Relaxed surfaces of ZnAs2Br2 (R-3m)

Miller indices refer to the conventional cell with roughly a = 3.7 Å, c = 32.6 Å. A slab's termination, or an adsorbate's site, needn't be the most stable one. Unless it was free, the lattice is the bulk crystal's, which may come from another functional.

A (0001) slab (2 As, 2 Br and 1 Zn atoms), relaxed in r2SCAN+rVV10 with the first atom held:
5
Lattice="3.6528 0 0 -1.8264 3.1634 0 0 0 21.6331" pbc="T T F"
Br 0 2.109 9.979
Br 0 0 6.971
Zn 1.826 1.054 8.474
As 0 0 13.321
As 1.826 1.054 14.668

A (1 0 -1 16) slab (14 As, 14 Br and 7 Zn atoms), relaxed in r2SCAN+rVV10 with the first 15 atoms held:
35
Lattice="3.6528 0 0 0 20.1561 0 0 0 27.9977" pbc="T T F"
Br 1.826 14.801 12.162
As 0 0.883 12.256
As 0 3.386 12.28
Zn 1.826 12.212 12.268
Br 1.826 9.624 12.374
Br 0 17.449 13.893
As 1.826 3.531 13.986
As 1.826 6.034 14.011
Zn 0 14.86 13.999
Br 0 12.272 14.104
Br 1.826 20.097 15.624
As 0 6.178 15.717
As 0 8.682 15.742
Zn 1.826 17.508 15.73
Br 1.826 14.92 15.835
Br 0 6.044 7.321
As 1.826 16.407 7.291
Br 1.826 9.354 8.666
Zn 1.826 6.844 8.759
As 0 15.848 8.829
As 0 18.338 8.892
Br 0 12.083 10.413
As 1.826 0.804 10.558
Zn 0 9.451 10.553
As 1.826 18.489 10.611
Br 0 6.864 10.698
Br 0 2.702 17.295
Zn 0 0.117 17.447
As 1.826 8.746 17.461
As 1.826 11.236 17.58
Br 0 17.645 17.581
As 0 10.659 19.108
Zn 1.826 2.728 19.234
Br 1.826 0.219 19.331
Br 0 3.533 20.669

A (1 0 -1 16) slab (14 As, 14 Br and 7 Zn atoms), relaxed in r2SCAN+rVV10 with the first 15 atoms held:
35
Lattice="3.6528 0 0 0 20.1561 0 0 0 27.9977" pbc="T T F"
Br 1.826 14.801 12.162
As 0 0.883 12.256
As 0 3.386 12.28
Zn 1.826 12.212 12.268
Br 1.826 9.624 12.374
Br 0 17.449 13.893
As 1.826 3.531 13.986
As 1.826 6.034 14.011
Zn 0 14.86 13.999
Br 0 12.272 14.104
Br 1.826 20.097 15.624
As 0 6.178 15.717
As 0 8.682 15.742
Zn 1.826 17.508 15.73
Br 1.826 14.92 15.835
As 1.826 16.431 7.238
Br 0 6.04 7.325
Br 1.826 9.351 8.666
Zn 1.826 6.843 8.761
As 0 15.854 8.769
As 0 18.349 8.914
Br 0 12.081 10.413
As 1.826 0.789 10.557
Zn 0 9.449 10.553
As 1.826 18.479 10.645
Br 0 6.864 10.701
Br 0 2.703 17.292
Zn 0 0.119 17.446
As 1.826 8.703 17.473
Br 0 17.646 17.581
As 1.826 11.195 17.692
Zn 1.826 2.731 19.232
As 0 10.593 19.21
Br 1.826 0.222 19.331
Br 0 3.538 20.665

A (0 1 -1 11) slab (12 As, 12 Br and 6 Zn atoms), relaxed in r2SCAN+rVV10:
30
Lattice="3.6528 0 0 1.8264 16.005 0 0 0 25.5664" pbc="T T F"
Br 3.653 14.39 6.861
Br 1.826 1.862 7.119
As 1.826 6.668 7.052
Zn 3.653 0.244 7.447
As 3.653 8.152 7.728
Br 1.826 11.939 9.048
As 3.653 4.597 9.408
Zn 3.653 13.724 9.357
As 1.826 6.316 9.526
Br 1.826 15.566 9.846
Br 3.653 9.594 11.328
As 1.826 2.536 11.582
Zn 1.826 11.387 11.653
As 3.653 4.214 11.849
Br 3.653 13.188 11.968
Br 1.826 7.272 13.598
As 3.653 0.241 13.718
Zn 3.653 9.073 13.913
As 1.826 1.919 13.984
Br 1.826 10.866 14.238
Br 3.653 4.894 15.721
As 3.653 14.144 16.041
Zn 1.826 6.736 16.21
As 1.826 15.863 16.158
Br 3.653 8.521 16.519
As 1.826 12.308 17.838
Zn 3.653 4.211 18.119
Br 1.826 2.593 18.448
As 3.653 13.792 18.515
Br 1.826 6.071 18.706

A (0 1 -1 11) slab (12 As, 12 Br and 6 Zn atoms), relaxed in r2SCAN+rVV10:
30
Lattice="3.6528 0 0 1.8264 16.005 0 0 0 25.5664" pbc="T T F"
Br 3.653 14.347 6.841
As 1.826 6.703 7.046
Br 1.826 1.82 7.074
Zn 3.653 0.203 7.413
As 3.653 8.177 7.744
Br 1.826 11.916 9.045
Zn 3.653 13.702 9.346
As 3.653 4.53 9.36
As 1.826 6.257 9.507
Br 1.826 15.548 9.818
Br 3.653 9.583 11.334
As 1.826 2.502 11.575
Zn 1.826 11.381 11.652
As 3.653 4.19 11.804
Br 3.653 13.186 11.955
Br 1.826 7.274 13.611
As 3.653 0.265 13.762
Zn 3.653 9.079 13.914
As 1.826 1.953 13.991
Br 1.826 10.877 14.232
Br 3.653 4.912 15.748
As 3.653 14.203 16.06
Zn 1.826 6.758 16.221
As 1.826 15.93 16.206
Br 3.653 8.544 16.522
As 1.826 12.283 17.823
Zn 3.653 4.252 18.154
Br 1.826 2.635 18.493
As 3.653 13.757 18.521
Br 1.826 6.113 18.725

A (1 0 -1 10) slab (12 As, 12 Br and 6 Zn atoms), relaxed in r2SCAN+rVV10 with the first 13 atoms held:
30
Lattice="3.6528 0 0 0 15.2581 0 0 0 29.1644" pbc="T T F"
As 0 8.845 11.543
Br 0 2.545 11.731
Br 1.826 14.899 13.049
As 1.826 8.599 13.237
Zn 1.826 2.186 13.533
As 1.826 11.031 13.829
Br 1.826 4.731 14.018
Br 0 1.827 15.335
As 0 10.785 15.524
Zn 0 4.372 15.82
As 0 13.218 16.116
Br 0 6.917 16.304
Br 1.826 4.014 17.622
As 0 5.209 7.328
Br 0 12.71 7.262
As 1.826 4.291 8.68
Zn 1.826 13.118 8.858
Br 1.826 0.316 9.387
As 1.826 6.686 9.374
Br 0 12.651 10.738
As 0 6.42 11.079
Zn 0 15.194 11.243
As 1.826 12.921 17.812
Zn 1.826 6.626 18.115
As 1.826 0.069 18.466
Br 1.826 9.177 18.594
As 0 14.429 19.833
Br 0 6.268 19.962
Zn 0 8.733 20.474
Br 1.826 9.151 22.067

A (1 0 -1 10) slab (12 As, 12 Br and 6 Zn atoms), relaxed in r2SCAN+rVV10 with the first 13 atoms held:
30
Lattice="3.6528 0 0 0 15.2581 0 0 0 29.1644" pbc="T T F"
As 0 8.845 11.543
Br 0 2.545 11.731
Br 1.826 14.899 13.049
As 1.826 8.599 13.237
Zn 1.826 2.186 13.533
As 1.826 11.031 13.829
Br 1.826 4.731 14.018
Br 0 1.827 15.335
As 0 10.785 15.524
Zn 0 4.372 15.82
As 0 13.218 16.116
Br 0 6.917 16.304
Br 1.826 4.014 17.622
As 0 5.254 7.293
Br 0 12.71 7.263
As 1.826 4.324 8.638
Zn 1.826 13.116 8.857
Br 1.826 0.314 9.389
As 1.826 6.706 9.387
Br 0 12.649 10.739
As 0 6.42 11.1
Zn 0 15.193 11.24
As 1.826 12.879 17.817
Zn 1.826 6.623 18.117
Br 1.826 9.168 18.601
As 1.826 15.244 18.61
As 0 14.272 19.93
Br 0 6.259 19.963
Zn 0 8.724 20.482
Br 1.826 9.138 22.075
